Relaxed crystal structures

TmRhGa (Pnma), relaxed in r2SCAN:
{"group": "Pnma", "cell": {"a": 6.676, "b": 4.227, "c": 7.702}, "sites": [["Tm", "4c", 0.0296, 0.25, 0.1853], ["Rh", "4c", 0.2645, 0.25, 0.8843], ["Ga", "4c", 0.15, 0.25, 0.5655]]}

TmIrGa (Pnma), relaxed in r2SCAN:
{"group": "Pnma", "cell": {"a": 6.719, "b": 4.231, "c": 7.717}, "sites": [["Tm", "4c", 0.0262, 0.25, 0.1847], ["Ir", "4c", 0.2664, 0.25, 0.8842], ["Ga", "4c", 0.1518, 0.25, 0.5661]]}

YbIrGa (Pnma), relaxed in r2SCAN:
{"group": "Pnma", "cell": {"a": 6.94, "b": 4.21, "c": 7.651}, "sites": [["Yb", "4c", 0.0166, 0.25, 0.1869], ["Ir", "4c", 0.284, 0.25, 0.8912], ["Ga", "4c", 0.1605, 0.25, 0.5739]]}

LaIrIn (P-62m), relaxed in r2SCAN:
{"group": "P-62m", "cell": {"a": 7.61, "c": 4.176}, "sites": [["La", "3g", 0.5859, 0, 0.5], ["In", "3f", 0.2447, 0, 0], ["Ir", "2c", "1/3", "2/3", 0], ["Ir", "1b", 0, 0, 0.5]]}

YbIrIn (Pnma), relaxed in r2SCAN:
{"group": "Pnma", "cell": {"a": 7.117, "b": 4.233, "c": 8.387}, "sites": [["Yb", "4c", 0.0317, 0.25, 0.1752], ["Ir", "4c", 0.261, 0.25, 0.8734], ["In", "4c", 0.1473, 0.25, 0.564]]}

LuIrIn (P-62m), relaxed in r2SCAN:
{"group": "P-62m", "cell": {"a": 7.422, "c": 3.842}, "sites": [["Lu", "3g", 0.5965, 0, 0.5], ["In", "3f", 0.2605, 0, 0], ["Ir", "2c", "1/3", "2/3", 0], ["Ir", "1b", 0, 0, 0.5]]}

NdIrIn (P-62m), relaxed in r2SCAN:
{"group": "P-62m", "cell": {"a": 7.57, "c": 4.076}, "sites": [["Nd", "3g", 0.5897, 0, 0.5], ["In", "3f", 0.2503, 0, 0], ["Ir", "2c", "1/3", "2/3", 0], ["Ir", "1b", 0, 0, 0.5]]}

SmIrIn (Pnma), relaxed in r2SCAN:
{"group": "Pnma", "cell": {"a": 7.134, "b": 4.339, "c": 8.486}, "sites": [["Sm", "4c", 0.0371, 0.25, 0.1769], ["Ir", "4c", 0.2516, 0.25, 0.8748], ["In", "4c", 0.1419, 0.25, 0.562]]}

SmIrIn (P63mc), relaxed in r2SCAN:
{"group": "P6_3mc", "cell": {"a": 4.696, "c": 6.91}, "sites": [["Sm", "2a", 0, 0, 0], ["Ir", "2b", "1/3", "2/3", 0.2281], ["In", "2b", "1/3", "2/3", 0.7567]]}
